Relaxed structures: F-43m BeSe(100) on R-3m BaTiF6(10-10)

4 cells of BeSe(100) on 1 of BaTiF6(10-10), with [01-1] along [0001]; the film is strained by +0.8% and −1.6% in the plane and +0.4% along its normal. The learned potential PET-MAD placed the film on the substrate, for up to three pairs of terminations. DFT then relaxed up to 6 Å on each side of the interface, with the rest of the substrate held and the rest of the film rigid, and the same atoms of each slab alone.

The interface (9 Ba, 28 Be, 54 F, 28 Se and 9 Ti atoms), relaxed in r2SCAN+rVV10:
128
Lattice="7.1765 0 0 0 7.3458 0 0 0 51.2" pbc="T T F"
F 4.718 0.002 6.888
F 7.165 1.252 7.545
F 0.005 6.113 7.546
Ti 6.004 0.004 8.214
Ba 2.388 0.004 8.498
F 4.875 1.337 9.032
F 4.883 6.009 9.033
F 7.14 3.68 9.056
F 2.309 2.408 9.585
F 2.312 4.944 9.588
F 7.057 0.005 9.812
Ti 1.176 3.676 10.408
Ba 4.8 3.675 10.468
F 2.444 0.002 11.133
F 0.134 2.379 11.248
F 0.132 4.972 11.248
F 4.696 1.285 11.857
F 2.383 3.676 11.864
F 4.697 6.062 11.857
Ba 7.161 0.002 12.55
Ti 3.585 0 12.631
F 4.849 3.673 13.24
F 2.457 1.294 13.36
F 2.457 6.052 13.36
F 7.111 2.379 13.987
F 7.111 4.967 13.987
F 4.719 0 14.107
Ba 2.392 3.673 14.733
Ti 5.981 3.673 14.733
F 0.065 0 15.36
F 4.849 2.379 15.48
F 4.849 4.967 15.48
F 2.327 1.294 16.107
F 2.327 6.052 16.107
F 7.111 3.673 16.227
Ti 1.196 0 16.854
Ba 4.784 0 16.854
F 2.457 3.673 17.481
F 0.065 1.294 17.601
F 0.065 6.052 17.601
F 4.719 2.379 18.228
F 4.719 4.967 18.228
F 2.327 0 18.348
Ba 0 3.673 18.975
Ti 3.588 3.673 18.975
F 4.849 0 19.601
F 2.457 2.379 19.722
F 2.457 4.967 19.722
F 7.111 1.294 20.348
F 7.111 6.052 20.348
F 4.719 3.673 20.468
Ba 2.391 0.03 21.096
Ti 5.984 7.333 21.089
F 4.839 6.034 21.793
F 4.871 1.265 21.905
F 0.044 3.749 21.863
F 2.318 2.537 22.333
F 7.121 7.299 22.588
F 2.262 5.123 22.657
Ba 4.808 3.667 23.194
Ti 1.245 3.698 23.332
F 2.552 0.379 23.861
F 0.136 2.355 24.045
F 0.084 4.898 24.212
F 4.767 6.164 24.439
F 2.483 3.509 24.664
F 4.747 1.455 24.874
Ba 0.091 0.001 25.323
Ti 3.639 0.002 25.311
F 2.47 6.045 25.755
F 2.338 1.159 26.383
F 5.024 7.082 26.755
Be 2.122 1.827 27.787
Be 5.257 6.205 28.036
Se 0.129 2.074 28.458
Se 0.085 5.788 28.5
Se 3.917 2.123 28.755
Se 3.429 5.732 28.811
Be 0.101 3.919 29.827
Be 0.116 0.277 29.859
Be 3.678 0.271 30.011
Be 3.686 3.917 30.033
Se 5.526 3.938 31.249
Se 1.861 0.271 31.268
Se 5.517 0.266 31.256
Se 1.848 3.916 31.256
Be 1.877 2.098 32.533
Be 5.495 2.104 32.523
Be 1.884 5.764 32.521
Be 5.5 5.772 32.522
Se 0.1 2.098 33.837
Se 3.689 2.098 33.837
Se 0.1 5.771 33.837
Se 3.689 5.771 33.837
Be 0.1 0.261 35.118
Be 3.689 0.261 35.118
Be 0.1 3.934 35.118
Be 3.689 3.934 35.118
Se 1.895 0.261 36.424
Se 5.483 0.261 36.424
Se 1.895 3.934 36.424
Se 5.483 3.934 36.424
Be 1.895 2.098 37.705
Be 5.483 2.098 37.705
Be 1.895 5.771 37.705
Be 5.483 5.771 37.705
Se 0.1 2.098 39.011
Se 3.689 2.098 39.011
Se 0.1 5.771 39.011
Se 3.689 5.771 39.011
Be 0.101 0.261 40.285
Be 3.689 0.262 40.274
Be 0.1 3.935 40.274
Be 3.689 3.934 40.285
Se 1.902 0.259 41.583
Se 5.476 0.26 41.583
Se 1.888 3.933 41.583
Se 5.49 3.931 41.583
Be 1.897 2.094 42.883
Be 5.484 2.097 42.885
Be 1.896 5.77 42.885
Be 5.485 5.767 42.883
Se 0.103 1.937 44.233
Se 3.689 2.259 44.234
Se 3.691 5.609 44.233
Se 0.101 5.932 44.234
Be 3.703 0.262 44.27
Be 0.114 3.935 44.27

The strained slab of F-43m BeSe(100) alone (28 Be and 28 Se atoms), relaxed in r2SCAN+rVV10:
56
Lattice="7.1765 0 0 0 7.3458 0 0 0 28.8" pbc="T T F"
Be 1.907 2.106 6.462
Be 5.495 5.778 6.462
Se 3.887 2.104 6.606
Se 7.105 2.105 6.606
Se 0.298 5.777 6.605
Se 3.516 5.778 6.605
Be 0.115 0.268 7.946
Be 3.703 0.268 7.947
Be 0.115 3.941 7.947
Be 3.704 3.942 7.947
Se 1.909 0.275 9.271
Se 5.498 0.262 9.271
Se 1.909 3.935 9.271
Se 5.498 3.947 9.271
Be 1.912 2.105 10.548
Be 5.501 2.104 10.543
Be 1.913 5.778 10.543
Be 5.501 5.778 10.548
Se 0.118 2.105 11.85
Se 3.707 2.105 11.85
Se 0.118 5.778 11.85
Se 3.707 5.778 11.85
Be 0.118 0.269 13.132
Be 3.707 0.269 13.132
Be 0.118 3.942 13.132
Be 3.707 3.942 13.132
Se 1.913 0.269 14.438
Se 5.501 0.269 14.438
Se 1.913 3.942 14.438
Se 5.501 3.942 14.438
Be 1.913 2.105 15.719
Be 5.501 2.105 15.719
Be 1.913 5.778 15.719
Be 5.501 5.778 15.719
Se 0.118 2.105 17.025
Se 3.707 2.105 17.025
Se 0.118 5.778 17.025
Se 3.707 5.778 17.025
Be 0.119 0.269 18.299
Be 3.707 0.269 18.288
Be 0.118 3.942 18.288
Be 3.708 3.942 18.299
Se 1.92 0.266 19.596
Se 5.494 0.267 19.597
Se 1.906 3.94 19.597
Se 5.508 3.939 19.596
Be 1.915 2.101 20.897
Be 5.502 2.104 20.899
Be 1.914 5.777 20.899
Be 5.503 5.774 20.897
Se 0.121 1.944 22.247
Se 3.707 2.267 22.248
Se 3.709 5.617 22.247
Se 0.119 5.94 22.248
Be 3.721 0.269 22.284
Be 0.133 3.942 22.284

The interface (9 Ba, 28 Be, 54 F, 28 Se and 9 Ti atoms), relaxed in r2SCAN+rVV10:
128
Lattice="7.1765 0 0 0 7.3458 0 0 0 53.76" pbc="T T F"
F 4.718 0.002 7.266
F 7.165 1.252 7.923
F 0.005 6.113 7.923
Ti 6.004 0.004 8.592
Ba 2.388 0.004 8.876
F 4.875 1.337 9.41
F 7.14 3.68 9.433
F 4.883 6.009 9.411
F 2.309 2.408 9.963
F 2.312 4.944 9.965
F 7.057 0.005 10.19
Ti 1.176 3.676 10.786
Ba 4.8 3.675 10.846
F 2.444 0.002 11.511
F 0.134 2.379 11.626
F 0.132 4.972 11.626
F 4.696 1.285 12.235
F 2.383 3.676 12.242
F 4.697 6.062 12.235
Ba 7.161 0.002 12.927
Ti 3.585 0 13.008
F 4.849 3.673 13.618
F 2.457 1.294 13.738
F 2.457 6.052 13.738
F 7.111 2.379 14.364
F 7.111 4.967 14.364
F 4.719 0 14.485
Ba 2.392 3.673 15.111
Ti 5.981 3.673 15.111
F 0.065 0 15.738
F 4.849 2.379 15.858
F 4.849 4.967 15.858
F 2.327 1.294 16.485
F 2.327 6.052 16.485
F 7.111 3.673 16.605
Ti 1.196 0 17.232
Ba 4.784 0 17.232
F 2.457 3.673 17.859
F 0.065 1.294 17.979
F 0.065 6.052 17.979
F 4.719 2.379 18.606
F 4.719 4.967 18.606
F 2.327 0 18.726
Ba 0 3.673 19.352
Ti 3.588 3.673 19.352
F 4.849 0 19.979
F 2.457 2.379 20.099
F 2.457 4.967 20.099
F 7.111 1.294 20.726
F 7.111 6.052 20.726
F 4.719 3.673 20.846
Ti 6 -0.001 21.453
Ba 2.433 7.339 21.492
F 0.013 3.658 22.124
F 4.926 1.274 22.318
F 4.926 6.064 22.308
F 2.257 2.346 22.839
F 2.232 4.972 22.808
F 0.066 7.342 22.873
Ti 1.169 3.658 23.608
Ba 4.736 3.67 23.758
F 2.765 7.31 24.241
F 7.175 2.387 24.379
F 7.151 4.909 24.378
F 2.351 3.703 24.988
Ba 7.132 7.312 25.443
F 4.767 1.25 25.549
F 4.73 6.032 25.454
Ti 3.419 7.321 25.99
F 2.292 1.331 26.323
F 2.113 6.098 26.368
Se 4.101 4.098 28.023
F 3.907 7.135 27.964
Se 0.036 0.786 28.39
Be 3.939 5.984 29.01
Be 3.917 2.944 29.683
Be 0.229 2.221 29.834
Be 0.229 6.67 29.864
Se 2.135 6.204 30.729
Se 5.552 6.196 30.816
Se 2.091 2.572 30.868
Se 5.624 2.568 30.985
Be 2.09 0.666 32.104
Be 2.048 4.442 32.123
Be 5.609 0.661 32.163
Be 5.634 4.44 32.185
Se 0.271 0.699 33.427
Se 3.835 0.705 33.463
Se 0.266 4.407 33.451
Se 3.829 4.401 33.464
Be 0.255 2.553 34.729
Be 3.844 2.553 34.729
Be 0.255 6.226 34.729
Be 3.844 6.226 34.729
Se 2.05 2.553 36.035
Se 5.638 2.553 36.035
Se 2.05 6.226 36.035
Se 5.638 6.226 36.035
Be 2.05 0.717 37.316
Be 5.638 0.717 37.316
Be 2.05 4.389 37.316
Be 5.638 4.389 37.316
Se 0.255 0.716 38.622
Se 3.844 0.716 38.622
Se 0.255 4.389 38.622
Se 3.844 4.389 38.622
Be 0.255 2.553 39.903
Be 3.844 2.553 39.903
Be 0.255 6.226 39.903
Be 3.844 6.226 39.903
Se 2.05 2.552 41.19
Se 5.638 2.55 41.208
Se 2.05 6.223 41.208
Se 5.638 6.225 41.19
Be 2.049 0.74 42.469
Be 5.638 0.691 42.471
Be 2.049 4.363 42.471
Be 5.637 4.413 42.469
Se 0.256 0.714 43.787
Se 3.843 0.715 43.786
Se 0.254 4.388 43.786
Se 3.844 4.387 43.787
Be 4.301 2.55 44.94
Be 6.969 2.551 44.937
Be 0.712 6.223 44.94
Be 3.381 6.223 44.937
Se 5.637 2.549 46.499
Se 2.048 6.222 46.499

The strained slab of F-43m BeSe(100) alone (28 Be and 28 Se atoms), relaxed in r2SCAN+rVV10:
56
Lattice="7.1765 0 0 0 7.3458 0 0 0 32" pbc="T T F"
Se 0.25 0.7 6.803
Se 3.838 4.373 6.803
Be 0.251 2.06 8.335
Be 3.839 3.013 8.334
Be 3.839 5.733 8.334
Be 0.25 6.686 8.335
Se 2.045 2.537 9.53
Se 5.633 2.537 9.53
Se 2.045 6.21 9.53
Se 5.633 6.21 9.53
Be 2.072 0.7 10.826
Be 5.606 0.701 10.826
Be 2.018 4.373 10.826
Be 5.661 4.373 10.826
Se 0.251 0.7 12.117
Se 3.839 0.7 12.14
Se 0.251 4.373 12.14
Se 3.839 4.373 12.117
Be 0.252 2.536 13.404
Be 3.84 2.536 13.404
Be 0.252 6.209 13.404
Be 3.84 6.209 13.404
Se 2.046 2.536 14.71
Se 5.634 2.536 14.71
Se 2.046 6.209 14.71
Se 5.634 6.209 14.71
Be 2.046 0.7 15.991
Be 5.634 0.7 15.991
Be 2.046 4.373 15.991
Be 5.634 4.373 15.991
Se 0.252 0.7 17.297
Se 3.84 0.7 17.297
Se 0.252 4.373 17.297
Se 3.84 4.373 17.297
Be 0.252 2.536 18.578
Be 3.84 2.536 18.578
Be 0.252 6.209 18.578
Be 3.84 6.209 18.578
Se 2.046 2.535 19.865
Se 5.635 2.534 19.883
Se 2.046 6.207 19.883
Se 5.634 6.208 19.865
Be 2.046 0.723 21.144
Be 5.634 0.674 21.146
Be 2.046 4.347 21.146
Be 5.634 4.396 21.144
Se 0.253 0.697 22.462
Se 3.839 0.698 22.461
Se 0.251 4.371 22.461
Se 3.841 4.37 22.462
Be 4.297 2.534 23.615
Be 6.965 2.534 23.612
Be 0.709 6.207 23.615
Be 3.377 6.207 23.612
Se 5.633 2.532 25.174
Se 2.045 6.205 25.174
